Relaxed structures from a DFT study of the I2 stacking fault on (0001) in a random wurtzite Ga0.75Al0.25N alloy

They can include metastable forms and reference structures, such as a clean host or a free molecule. Learned potentials proposed many of the starting structures, and made any amorphous part.

The alloy (18 Al, 54 Ga and 72 N atoms), relaxed in r2SCAN:
144
Lattice="9.4899 -5.479 0 0 10.9579 0 0 1.8263 15.4322" pbc="T T T"
Ga 6.32 -1.849 0.307
Ga 1.574 0.914 0.308
Ga 4.745 0.913 0.314
Ga 7.914 0.913 0.33
Ga 0.002 3.646 0.323
Al 3.169 3.662 0.312
Ga 6.321 3.668 0.323
Ga 9.489 3.661 0.328
Ga 1.595 6.387 0.324
Al 4.759 6.391 0.312
Al 7.884 6.395 0.323
Ga 3.168 9.132 0.302
N 3.166 3.664 2.208
N 4.783 6.42 2.213
N 7.862 6.369 2.234
N 3.16 9.139 2.246
N 6.333 -1.873 2.262
N 9.485 -1.829 2.264
N 1.572 0.907 2.254
N 4.761 0.909 2.259
N 7.948 0.925 2.277
N 9.449 3.632 2.287
N 6.364 3.671 2.272
N 1.544 6.419 2.274
Ga 9.465 -3.664 2.887
Ga 4.754 -0.925 2.897
Ga 7.904 -0.913 2.911
Ga 3.165 1.832 2.878
Ga 6.346 1.833 2.902
Al 9.485 1.834 2.895
Ga 1.581 4.571 2.894
Ga 4.753 4.579 2.872
Al 7.91 4.576 2.868
Ga 3.17 7.302 2.874
Al 6.329 7.294 2.875
Ga 1.568 10.034 2.895
N 9.484 -3.607 4.839
N 4.785 -0.941 4.844
N 3.176 1.822 4.821
N 9.45 1.804 4.794
N 1.542 4.545 4.846
N 4.745 4.569 4.82
N 7.911 4.581 4.764
N 3.155 7.298 4.816
N 6.324 7.35 4.781
N 1.58 10.041 4.84
N 7.905 -0.912 4.879
N 6.372 1.803 4.851
Al 6.339 -1.829 5.445
Al 9.475 -1.819 5.449
Ga 7.897 6.401 5.449
Ga 1.578 0.923 5.462
Ga 4.761 0.902 5.465
Al 7.919 0.902 5.454
Ga 9.473 3.643 5.459
Ga 3.158 3.652 5.464
Ga 6.341 3.654 5.453
Ga 1.565 6.394 5.465
Ga 4.751 6.403 5.458
Ga 3.172 9.125 5.471
N 6.325 -1.832 7.344
N -0.001 3.654 7.343
N 1.584 0.908 7.406
N 4.755 0.904 7.409
N 7.955 0.942 7.356
N 3.167 3.649 7.406
N 9.45 3.635 7.42
N 6.369 3.68 7.405
N 7.897 6.349 7.403
N 1.579 6.443 7.426
N 4.702 6.407 7.409
N 3.157 9.083 7.416
Ga 9.479 -3.647 8.019
Ga 4.74 -0.933 8.044
Ga 7.906 -0.901 7.998
Ga 6.348 1.831 8.026
Ga 1.574 4.578 8.019
Ga 4.756 4.563 8.037
Al 7.917 4.566 8.02
Al 0.002 7.314 8.007
Al 3.157 7.299 8.03
Ga 6.315 7.304 8.028
Ga 1.576 10.031 8.037
Ga 3.171 1.819 8.057
N 7.917 4.579 9.917
N 0.007 7.314 9.906
N 3.211 7.318 9.933
N 9.48 -3.635 9.968
N 4.696 -0.94 10.007
N 7.889 -0.898 9.952
N 3.205 1.797 10.014
N 6.29 1.839 9.983
N 4.751 4.505 9.991
N 1.584 4.561 9.968
N 6.278 7.328 9.979
N 1.626 10.076 9.991
Ga 7.885 -2.728 10.607
Al 3.171 0.003 10.625
Ga 6.297 -0.004 10.62
Ga 9.486 0.009 10.59
Ga 1.594 2.73 10.617
Al 4.744 2.722 10.616
Ga 7.91 2.744 10.579
Ga 3.179 5.48 10.593
Ga 6.326 5.479 10.597
Ga 1.601 8.219 10.583
Al 4.736 8.222 10.606
Ga 0.008 10.966 10.603
N 3.162 0.047 12.533
N 9.485 -0.003 12.54
N 4.748 2.686 12.516
N 7.917 2.738 12.526
N 3.173 5.475 12.539
N 6.335 5.479 12.548
N 1.596 8.217 12.535
N 4.782 8.241 12.507
N 7.857 -2.709 12.556
N 6.276 -0.029 12.586
N 1.574 2.698 12.573
N 0.039 10.989 12.557
Al 6.312 -1.827 13.19
Ga 9.475 -1.836 13.189
Al 1.594 0.908 13.177
Al 4.735 0.907 13.17
Ga 7.889 0.905 13.176
Ga 3.171 3.638 13.18
Ga 6.322 3.641 13.17
Ga 1.585 6.388 13.185
Ga 4.75 6.409 13.189
Ga 7.917 6.407 13.19
Ga 0.009 9.14 13.172
Ga 3.183 9.148 13.171
N 9.437 -1.851 15.141
N 1.584 0.91 15.07
N 4.748 0.916 15.064
N 7.906 0.911 15.119
N 3.163 3.699 15.132
N 6.331 3.662 15.116
N 1.614 6.367 15.134
N 4.707 6.419 15.149
N 7.907 6.437 15.139
N 0.009 9.133 15.114
N 3.21 9.109 15.126
N 6.32 9.079 15.094

The alloy (18 Al, 54 Ga and 72 N atoms), relaxed in r2SCAN:
144
Lattice="9.4899 -5.479 0 0 10.9579 0 1.5816 -0.9132 15.4321" pbc="T T T"
Ga 3.168 -1.826 0.302
Ga 6.319 -1.849 0.307
Ga 9.492 -1.834 0.322
Ga 1.574 0.912 0.308
Ga 4.745 0.912 0.315
Ga 7.913 0.913 0.33
Al 3.17 3.662 0.313
Ga 6.321 3.668 0.323
Ga 9.488 3.66 0.328
Ga 1.596 6.388 0.324
Al 4.76 6.391 0.312
Al 7.884 6.393 0.323
N 3.16 -1.818 2.246
N 3.167 3.664 2.209
N 4.783 6.421 2.213
N 7.862 6.368 2.233
N 6.333 -1.873 2.262
N 9.485 -1.829 2.263
N 1.572 0.907 2.255
N 4.761 0.908 2.26
N 7.948 0.925 2.276
N 9.449 3.632 2.286
N 6.364 3.671 2.272
N 1.544 6.42 2.275
Ga 9.464 -3.664 2.887
Ga 4.755 -0.926 2.898
Ga 7.904 -0.914 2.911
Ga 3.165 1.832 2.878
Ga 6.347 1.833 2.902
Al 9.485 1.834 2.894
Ga 1.581 4.572 2.894
Ga 4.754 4.58 2.872
Al 7.909 4.576 2.869
Ga 3.17 7.303 2.874
Al 6.329 7.294 2.874
Ga 1.568 10.033 2.896
N 6.326 -3.608 4.779
N 9.481 -3.607 4.839
N 4.788 -0.943 4.846
N 3.175 1.823 4.822
N 9.449 1.804 4.792
N 1.542 4.547 4.847
N 4.747 4.571 4.82
N 7.909 4.581 4.764
N 3.155 7.3 4.816
N 1.579 10.039 4.841
N 7.906 -0.913 4.878
N 6.373 1.801 4.851
Al 6.343 -1.833 5.447
Ga 7.896 -4.557 5.452
Ga 3.173 -1.83 5.474
Al 9.475 -1.819 5.451
Ga 1.575 0.923 5.458
Ga 4.762 0.901 5.463
Al 7.921 0.899 5.454
Ga 9.468 3.643 5.459
Ga 3.16 3.656 5.462
Ga 6.34 3.652 5.455
Ga 1.565 6.397 5.465
Ga 4.751 6.407 5.458
N 6.332 -1.841 7.345
N 9.492 -1.823 7.346
N 1.578 0.908 7.4
N 4.755 0.903 7.407
N 7.96 0.933 7.355
N 9.439 3.635 7.42
N 3.172 3.658 7.405
N 6.364 3.672 7.407
N 7.893 6.346 7.406
N 4.7 6.417 7.406
N 1.58 6.45 7.426
N 3.159 9.092 7.422
Ga 9.476 -3.648 8.019
Ga 4.753 -0.934 8.042
Ga 7.908 -0.907 8.008
Ga 3.167 1.822 8.036
Ga 6.354 1.821 8.024
Al 9.49 1.836 8.009
Ga 1.578 4.584 8.015
Ga 4.761 4.575 8.036
Al 7.905 4.563 8.028
Al 3.157 7.308 8.033
Ga 6.314 7.299 8.043
Ga 1.565 10.031 8.027
N 9.494 1.835 9.909
N 7.862 4.59 9.929
N 3.211 7.333 9.936
N 9.472 -3.635 9.967
N 1.573 -0.904 9.975
N 4.788 -0.947 10.003
N 7.866 -0.899 9.97
N 3.171 1.819 9.981
N 6.335 1.765 9.981
N 1.589 4.574 9.963
N 4.797 4.581 9.99
N 6.278 7.282 10.005
Al 4.746 -2.74 10.615
Ga 7.877 -2.739 10.621
Ga 3.177 -0.016 10.617
Al 6.322 -0.017 10.609
Ga 9.479 0.007 10.583
Ga 1.581 2.742 10.606
Ga 4.765 2.736 10.603
Ga 7.907 2.746 10.585
Ga 3.185 5.491 10.594
Al 6.335 5.486 10.607
Ga 9.464 5.485 10.602
Ga 1.593 8.215 10.592
N 4.74 -2.693 12.525
N 6.326 -0.052 12.51
N 9.492 0 12.53
N 4.756 2.734 12.548
N 7.915 2.743 12.539
N 3.179 5.485 12.543
N 6.371 5.505 12.507
N 1.621 8.245 12.549
N 7.857 -2.765 12.586
N 3.156 -0.044 12.573
N 1.578 2.735 12.553
N 9.438 5.508 12.552
Al 6.314 -1.831 13.166
Ga 9.47 -1.833 13.178
Ga 1.567 0.9 13.19
Ga 4.75 0.898 13.183
Ga 7.899 0.905 13.167
Ga 3.168 3.651 13.188
Ga 6.333 3.673 13.188
Ga 9.499 3.665 13.184
Ga 1.587 6.4 13.174
Ga 4.769 6.41 13.171
Al 7.898 6.394 13.191
Al 3.174 9.124 13.175
N 11.019 -4.593 15.142
N 6.328 -1.824 15.061
N 9.487 -1.829 15.121
N 7.911 0.923 15.114
N 4.744 0.958 15.134
N 3.197 3.628 15.137
N 6.291 3.68 15.149
N 9.489 3.696 15.134
N 7.904 6.34 15.094
N 1.59 6.393 15.116
N 4.794 6.369 15.126
N 3.165 9.126 15.068

The alloy (18 Al, 54 Ga and 72 N atoms), relaxed in r2SCAN:
144
Lattice="9.4899 -5.479 0 0 10.9579 0 -1.5816 -0.9132 15.4324" pbc="T T T"
Al 7.884 -4.564 0.323
Ga 6.318 -1.85 0.308
Ga 3.168 -1.826 0.302
Ga 1.574 0.912 0.308
Ga 4.743 0.911 0.314
Ga 7.913 0.912 0.33
Ga 0.001 3.645 0.322
Al 3.168 3.662 0.312
Ga 6.32 3.668 0.323
Ga 1.595 6.389 0.324
Al 4.759 6.391 0.312
Ga 0 9.14 0.327
N 7.862 -4.589 2.234
N 3.16 -1.819 2.245
N 3.166 3.664 2.208
N 4.782 6.421 2.214
N 6.333 -1.873 2.263
N 1.572 0.906 2.254
N 4.761 0.908 2.26
N 7.948 0.925 2.277
N -0.005 3.649 2.263
N 6.364 3.672 2.272
N 1.544 6.42 2.274
N -0.04 9.112 2.285
Al 6.329 -3.664 2.875
Ga 1.568 -0.925 2.896
Ga 4.753 -0.926 2.898
Ga 7.905 -0.913 2.912
Ga -0.025 1.815 2.887
Ga 3.164 1.832 2.878
Ga 6.347 1.834 2.902
Ga 1.581 4.572 2.893
Ga 4.752 4.581 2.872
Al 7.91 4.576 2.868
Al -0.005 7.314 2.894
Ga 3.17 7.302 2.874
N 6.324 -3.607 4.781
N 1.58 -0.921 4.84
N 4.785 -0.942 4.846
N 3.174 1.821 4.82
N -0.005 1.871 4.839
N 1.542 4.546 4.845
N 4.743 4.572 4.821
N 7.911 4.581 4.763
N -0.04 7.284 4.791
N 3.152 7.298 4.815
N 7.909 -0.912 4.879
N 6.374 1.804 4.852
Ga 7.898 -4.557 5.447
Al 6.342 -1.828 5.443
Ga 3.171 -1.835 5.475
Ga 1.577 0.917 5.461
Ga 4.762 0.904 5.461
Al 7.923 0.904 5.455
Al -0.011 3.658 5.451
Ga 3.157 3.652 5.463
Ga 6.339 3.658 5.453
Ga 1.563 6.394 5.465
Ga 4.747 6.408 5.46
Ga -0.019 9.121 5.461
N 6.331 -1.828 7.341
N 0.01 3.65 7.346
N 7.897 -4.608 7.4
N 3.158 -1.878 7.422
N 1.584 0.894 7.404
N 4.76 0.909 7.404
N 7.964 0.943 7.357
N 3.167 3.646 7.405
N 6.36 3.689 7.406
N 1.574 6.441 7.422
N 4.695 6.421 7.411
N -0.046 9.114 7.423
Ga 6.317 -3.65 8.021
Ga 1.573 -0.938 8.047
Ga 4.745 -0.93 8.033
Ga 7.916 -0.902 7.993
Ga -0.007 1.824 8.018
Ga 3.169 1.812 8.046
Ga 6.355 1.837 8.014
Ga 1.582 4.58 8.027
Ga 4.747 4.577 8.035
Al 7.91 4.568 8.021
Al 0.004 7.317 8.021
Al 3.142 7.298 8.045
N 7.916 -0.903 9.946
N 7.904 4.58 9.918
N 0.045 7.337 9.927
N 6.31 -3.638 9.969
N 1.62 -0.945 10.008
N 4.705 -0.905 9.988
N 0.003 1.826 9.967
N 3.166 1.764 9.997
N 6.337 1.836 9.964
N 1.626 4.582 9.982
N 4.699 4.586 9.986
N 3.111 7.276 9.955
Ga 4.707 -2.752 10.616
Ga 7.907 -2.733 10.601
Ga 0.008 -0.012 10.607
Al 3.157 -0.02 10.616
Ga 6.32 -0.001 10.593
Ga 1.595 2.739 10.603
Ga 4.739 2.74 10.607
Ga 7.93 2.752 10.592
Ga 0.017 5.496 10.587
Al 3.162 5.492 10.607
Ga 6.315 5.482 10.603
Al 1.587 8.214 10.605
N 7.905 -2.742 12.549
N 3.164 -0.053 12.516
N 6.331 -0.003 12.539
N 1.591 2.736 12.548
N 7.953 2.773 12.548
N 0.014 5.487 12.538
N 3.204 5.507 12.507
N 1.581 8.263 12.517
N 4.692 -2.771 12.582
N -0.008 -0.042 12.564
N 4.751 2.74 12.556
N 6.282 5.507 12.553
Ga 7.896 -4.577 13.19
Al 3.151 -1.834 13.166
Ga 6.306 -1.837 13.179
Ga 1.587 0.899 13.181
Ga 4.736 0.902 13.175
Ga 7.915 0.925 13.173
Ga 0.003 3.654 13.187
Ga 3.168 3.674 13.191
Ga 6.338 3.666 13.187
Ga 1.603 6.411 13.171
Al 4.736 6.39 13.189
Al 0.016 9.127 13.171
N 7.856 -4.592 15.142
N 3.165 -1.825 15.06
N 6.323 -1.831 15.122
N 4.747 0.922 15.12
N 7.916 0.916 15.115
N 1.58 0.958 15.133
N 0.032 3.629 15.136
N 6.326 3.696 15.137
N 4.74 6.338 15.093
N 1.629 6.369 15.126
N 0.003 9.127 15.065
N 3.125 3.681 15.151

The alloy (18 Al, 54 Ga and 72 N atoms), relaxed in r2SCAN:
144
Lattice="9.4899 -5.479 0 0 10.9579 0 1.5816 0.9132 15.4323" pbc="T T T"
Ga 6.323 -1.849 0.308
Ga 9.493 -1.835 0.318
Ga 1.572 0.911 0.306
Ga 4.745 0.914 0.312
Ga 7.918 0.915 0.325
Al 3.166 3.66 0.316
Ga 6.316 3.671 0.323
Ga 9.489 3.663 0.321
Ga 1.594 6.386 0.322
Al 4.756 6.389 0.317
Al 7.883 6.393 0.333
Ga 3.169 9.13 0.294
N 3.165 3.664 2.21
N 4.782 6.421 2.216
N 7.863 6.368 2.239
N 3.161 9.14 2.239
N 6.335 -1.872 2.261
N 9.487 -1.829 2.26
N 1.572 0.905 2.252
N 4.762 0.91 2.257
N 7.95 0.926 2.273
N 9.45 3.632 2.281
N 6.363 3.673 2.272
N 1.543 6.419 2.272
Ga 9.467 -3.664 2.886
Ga 4.755 -0.925 2.893
Ga 7.906 -0.913 2.909
Ga 3.165 1.831 2.876
Ga 6.348 1.834 2.898
Al 9.485 1.834 2.893
Ga 1.58 4.573 2.895
Ga 4.752 4.58 2.873
Al 7.91 4.574 2.869
Ga 3.168 7.303 2.871
Al 6.329 7.296 2.875
Ga 1.568 10.033 2.892
N 9.485 -3.609 4.838
N 4.787 -0.941 4.84
N 3.175 1.823 4.818
N 6.374 1.804 4.848
N 9.45 1.803 4.792
N 1.542 4.547 4.846
N 4.745 4.572 4.821
N 7.91 4.58 4.764
N 3.153 7.3 4.813
N 6.326 7.351 4.78
N 1.58 10.038 4.837
N 7.907 -0.912 4.877
Al 6.341 -1.829 5.444
Al 9.476 -1.821 5.448
Ga 7.898 6.4 5.448
Ga 1.579 0.92 5.459
Ga 4.762 0.903 5.457
Al 7.919 0.901 5.453
Ga 9.471 3.642 5.457
Ga 3.158 3.654 5.462
Ga 6.339 3.654 5.454
Ga 1.565 6.396 5.466
Ga 4.75 6.409 5.455
Ga 3.175 9.127 5.469
N 6.328 -1.833 7.342
N 9.494 -1.832 7.341
N 1.588 0.9 7.403
N 4.756 0.907 7.397
N 7.953 0.937 7.354
N 9.445 3.632 7.418
N 3.168 3.654 7.405
N 6.36 3.682 7.408
N 7.898 6.347 7.402
N 1.579 6.446 7.43
N 4.7 6.422 7.403
N 3.164 9.087 7.415
Ga 9.485 -3.657 8.021
Ga 4.749 -0.926 8.041
Ga 7.912 -0.908 7.998
Ga 3.174 1.82 8.046
Ga 6.345 1.831 8.024
Al 9.485 1.832 8.012
Ga 1.572 4.577 8.02
Ga 4.75 4.582 8.035
Al 7.911 4.563 8.022
Al 3.156 7.308 8.038
Ga 6.319 7.305 8.031
Ga 1.574 10.022 8.033
N 7.901 -0.92 9.945
N 9.48 1.823 9.909
N 7.906 4.568 9.917
N 3.201 7.336 9.945
N 9.498 -3.665 9.967
N 4.717 -0.895 9.999
N 3.211 1.804 9.992
N 6.283 1.807 9.978
N 1.577 4.562 9.966
N 4.738 4.62 9.984
N 6.287 7.295 9.982
N 1.624 10.011 9.981
Ga 6.32 -1.824 10.617
Ga 9.483 -1.833 10.608
Ga 1.602 0.896 10.606
Al 4.749 0.898 10.609
Ga 7.9 0.914 10.59
Ga 3.169 3.65 10.601
Ga 6.319 3.66 10.589
Ga 9.489 3.652 10.579
Ga 1.59 6.408 10.574
Al 4.73 6.41 10.583
Ga 7.897 6.391 10.602
Al 3.179 9.126 10.587
N 4.755 0.862 12.522
N 7.866 0.895 12.543
N 3.152 3.643 12.549
N 6.322 3.661 12.539
N 9.483 3.66 12.529
N 1.575 6.396 12.526
N 4.738 6.406 12.48
N 3.179 9.173 12.494
N 9.447 -1.856 12.56
N 6.377 -1.802 12.578
N 1.629 0.883 12.557
N 7.906 6.438 12.556
Al 7.902 -2.74 13.195
Al 3.184 -0.008 13.154
Al 6.323 -0.003 13.163
Ga 9.476 -0.005 13.167
Ga 1.565 2.723 13.187
Ga 4.743 2.717 13.173
Ga 7.905 2.736 13.171
Ga 3.167 5.482 13.17
Ga 6.315 5.496 13.18
Ga 9.493 5.493 13.181
Ga 1.596 8.236 13.156
Ga 4.757 8.23 13.164
N 11.015 -2.769 15.142
N 3.168 -0.004 15.053
N 6.333 0.003 15.059
N 9.49 -0.002 15.114
N 4.74 2.784 15.129
N 7.914 2.752 15.118
N 3.198 5.454 15.124
N 6.281 5.505 15.146
N 9.485 5.526 15.135
N 1.595 8.223 15.102
N 4.79 8.191 15.123
N 7.903 8.163 15.1

The alloy (18 Al, 54 Ga and 72 N atoms), relaxed in r2SCAN:
144
Lattice="9.4899 -5.479 0 0 10.9579 0 -1.5816 0.9132 15.4322" pbc="T T T"
Ga 6.325 -1.853 0.304
Ga 3.171 -1.824 0.295
Ga 1.571 0.915 0.313
Ga 4.746 0.909 0.308
Ga 7.916 0.911 0.328
Ga 0.003 3.645 0.317
Al 3.169 3.663 0.32
Ga 6.319 3.666 0.32
Ga 1.597 6.389 0.323
Al 4.759 6.389 0.316
Al 7.881 6.393 0.327
Ga -0.006 9.143 0.323
N 3.16 -1.817 2.24
N 3.166 3.666 2.213
N 4.783 6.421 2.215
N 7.861 6.368 2.235
N 6.335 -1.874 2.258
N 1.571 0.907 2.257
N 4.762 0.908 2.254
N 7.948 0.924 2.275
N -0.005 3.65 2.26
N 6.363 3.671 2.27
N 1.543 6.42 2.274
N -0.043 9.112 2.283
Ga 4.755 -0.925 2.893
Ga 7.905 -0.914 2.91
Ga -0.026 1.816 2.886
Ga 3.165 1.832 2.876
Ga 6.347 1.833 2.898
Ga 1.579 4.573 2.895
Ga 4.754 4.58 2.873
Al 7.908 4.574 2.869
Al -0.006 7.313 2.892
Ga 3.169 7.304 2.87
Al 6.329 7.295 2.875
Ga 1.567 10.033 2.891
N 6.327 -3.607 4.78
N 4.788 -0.942 4.84
N 3.175 1.823 4.818
N 6.373 1.804 4.849
N -0.006 1.87 4.838
N 1.541 4.547 4.847
N 4.745 4.572 4.821
N 7.91 4.58 4.764
N -0.04 7.282 4.792
N 3.154 7.3 4.812
N 1.581 10.038 4.836
N 7.906 -0.913 4.877
Ga 7.898 -4.558 5.449
Al 6.341 -1.83 5.445
Al -0.014 3.658 5.449
Ga 3.174 -1.832 5.469
Ga 1.578 0.919 5.459
Ga 4.762 0.903 5.457
Al 7.92 0.901 5.453
Ga 3.158 3.655 5.462
Ga 6.339 3.655 5.455
Ga 1.565 6.397 5.466
Ga 4.75 6.409 5.455
Ga -0.017 9.121 5.456
N 6.328 -1.835 7.344
N 0.003 3.648 7.342
N 1.587 0.899 7.403
N 4.754 0.909 7.397
N 7.954 0.936 7.356
N 3.168 3.656 7.405
N 6.36 3.682 7.409
N 7.899 6.345 7.402
N 1.581 6.448 7.429
N 4.7 6.422 7.402
N -0.042 9.111 7.416
N 3.163 9.087 7.414
Ga 4.746 -0.926 8.037
Ga 7.91 -0.909 8
Ga -0.004 1.822 8.02
Ga 3.169 1.823 8.045
Ga 6.345 1.83 8.023
Ga 1.573 4.58 8.018
Ga 4.751 4.584 8.036
Al 7.914 4.56 8.02
Al -0.003 7.313 8.011
Al 3.158 7.309 8.041
Ga 6.32 7.301 8.031
Ga 1.576 10.022 8.038
N 7.912 4.559 9.912
N -0.006 7.306 9.908
N 3.206 7.337 9.948
N 4.712 -0.892 9.992
N 7.894 -0.923 9.951
N 0.01 1.816 9.966
N 3.201 1.81 9.992
N 6.283 1.805 9.976
N 1.579 4.568 9.962
N 4.741 4.624 9.987
N 6.292 7.285 9.982
N 1.63 10.012 9.988
Al 3.184 -1.833 10.599
Ga 6.307 -1.832 10.607
Ga 1.597 0.897 10.618
Al 4.741 0.903 10.594
Ga 7.904 0.915 10.584
Ga -0.005 3.649 10.6
Ga 3.169 3.658 10.601
Ga 6.321 3.658 10.586
Ga 1.592 6.412 10.574
Al 4.732 6.412 10.596
Ga 7.905 6.381 10.596
Ga 0.005 9.13 10.589
N 3.213 -1.806 12.514
N 4.702 0.891 12.496
N 7.903 0.914 12.533
N -0.011 3.643 12.547
N 3.156 3.661 12.548
N 6.323 3.661 12.534
N 1.578 6.409 12.523
N 4.739 6.444 12.501
N 7.953 6.362 12.549
N 0.009 9.175 12.546
N 6.285 -1.857 12.56
N 1.587 0.864 12.581
Ga 7.89 -2.756 13.185
Al 0.01 -0.001 13.173
Al 3.17 -0.013 13.152
Ga 6.307 -0.005 13.161
Ga 1.578 2.724 13.187
Ga 4.742 2.726 13.162
Ga 7.916 2.751 13.17
Ga 0.002 5.48 13.178
Ga 3.166 5.497 13.181
Ga 6.32 5.498 13.17
Ga 1.604 8.24 13.167
Al 4.733 8.216 13.175
N 3.176 -0.003 15.05
N 7.852 -2.768 15.14
N -0.001 0 15.067
N 6.326 -0.003 15.109
N 4.752 2.746 15.111
N 7.919 2.742 15.113
N 1.577 2.787 15.14
N 0.037 5.455 15.131
N 3.124 5.505 15.146
N 6.318 5.527 15.125
N 1.632 8.195 15.126
N 4.738 8.161 15.084

The alloy (18 Al, 54 Ga and 72 N atoms), relaxed in r2SCAN:
144
Lattice="9.4899 -5.479 0 0 10.9579 0 0 -1.8263 15.4323" pbc="T T T"
Al 7.88 -4.562 0.328
Ga 3.168 -1.825 0.297
Ga 6.319 -1.85 0.307
Ga 1.573 0.918 0.305
Ga 4.746 0.913 0.305
Ga 7.916 0.915 0.325
Ga 0 3.644 0.322
Al 3.168 3.658 0.317
Ga 6.321 3.669 0.325
Ga 1.596 6.386 0.324
Al 4.758 6.387 0.315
Ga 0 9.145 0.323
N 7.862 -4.59 2.235
N 3.16 -1.818 2.24
N 3.166 3.662 2.211
N 4.783 6.419 2.215
N 6.333 -1.873 2.26
N 9.485 -1.83 2.264
N 1.572 0.907 2.251
N 4.762 0.908 2.252
N 7.949 0.925 2.273
N 9.45 3.633 2.283
N 6.365 3.671 2.273
N 1.543 6.418 2.274
Al 6.329 -3.663 2.875
Ga 9.465 -3.664 2.887
Ga 1.568 -0.924 2.892
Ga 4.754 -0.925 2.893
Ga 7.904 -0.913 2.91
Ga 3.165 1.83 2.876
Ga 6.347 1.832 2.898
Al 9.485 1.834 2.892
Ga 1.58 4.571 2.895
Ga 4.753 4.579 2.872
Al 7.91 4.575 2.869
Ga 3.169 7.303 2.87
N 6.326 -3.607 4.78
N 9.484 -3.609 4.838
N 1.581 -0.919 4.837
N 4.787 -0.941 4.84
N 3.174 1.823 4.819
N 6.373 1.804 4.848
N 9.45 1.803 4.792
N 1.542 4.547 4.847
N 4.745 4.571 4.82
N 7.911 4.58 4.764
N 3.154 7.3 4.811
N 7.906 -0.913 4.877
Ga 7.898 -4.559 5.448
Al 6.34 -1.829 5.445
Al 9.476 -1.821 5.449
Ga 3.174 -1.832 5.469
Ga 1.578 0.919 5.46
Ga 4.762 0.903 5.458
Al 7.92 0.901 5.453
Ga 9.472 3.642 5.457
Ga 3.159 3.655 5.462
Ga 6.339 3.655 5.454
Ga 1.566 6.397 5.465
Ga 4.75 6.409 5.454
N 6.326 -1.832 7.344
N 0.003 3.648 7.342
N 7.897 -4.614 7.402
N 3.162 -1.872 7.415
N 1.585 0.9 7.404
N 4.755 0.909 7.398
N 7.954 0.938 7.355
N 9.447 3.631 7.417
N 3.169 3.657 7.405
N 6.361 3.683 7.408
N 1.582 6.448 7.428
N 4.7 6.421 7.401
Ga 6.318 -3.656 8.028
Ga 9.481 -3.657 8.019
Ga 1.575 -0.937 8.036
Ga 4.744 -0.925 8.04
Ga 7.909 -0.907 7.998
Ga 3.17 1.824 8.043
Ga 6.346 1.833 8.023
Al 9.489 1.832 8.01
Ga 1.574 4.581 8.019
Ga 4.753 4.584 8.038
Al 7.914 4.559 8.024
Al 3.16 7.306 8.042
N 7.894 -0.918 9.949
N 9.489 1.821 9.905
N 7.915 4.557 9.918
N 3.212 7.331 9.95
N 6.288 -3.667 9.975
N 9.487 -3.662 9.966
N 1.628 -0.946 9.986
N 4.704 -0.889 9.998
N 3.2 1.811 9.989
N 6.285 1.812 9.977
N 1.58 4.571 9.964
N 4.745 4.623 9.988
Ga 7.892 -4.578 10.599
Al 3.177 -1.839 10.599
Ga 6.305 -1.826 10.601
Ga 9.485 -1.827 10.596
Ga 1.591 0.9 10.6
Al 4.743 0.909 10.592
Ga 7.905 0.919 10.584
Ga 3.171 3.656 10.598
Ga 6.323 3.661 10.601
Ga 1.597 6.413 10.583
Al 4.741 6.408 10.603
Ga 0.008 9.122 10.589
N 3.171 -1.88 12.515
N 9.482 -1.828 12.543
N 1.571 0.901 12.548
N 4.743 0.919 12.49
N 7.909 0.922 12.532
N 3.159 3.662 12.542
N 1.595 6.439 12.542
N 4.79 6.418 12.516
N 0.045 9.102 12.543
N 7.863 -4.599 12.554
N 6.283 -1.847 12.552
N 6.327 3.699 12.556
Ga 9.471 -5.496 13.182
Al 4.738 -2.751 13.154
Ga 7.89 -2.749 13.172
Ga 3.169 -0.021 13.162
Ga 6.322 -0.001 13.163
Ga 1.581 2.734 13.185
Ga 4.746 2.742 13.184
Ga 7.913 2.755 13.182
Ga 0.012 5.492 13.167
Ga 3.184 5.497 13.171
Al 6.311 5.483 13.18
Al 1.6 8.223 13.159
N 9.432 -5.506 15.138
N 4.749 -2.739 15.051
N 7.906 -2.743 15.117
N 3.162 0.046 15.12
N 6.333 0.014 15.111
N 1.615 2.712 15.137
N 4.705 2.76 15.149
N 7.905 2.788 15.135
N 6.317 5.427 15.089
N 0.013 5.484 15.112
N 3.212 5.456 15.128
N 1.585 8.222 15.057
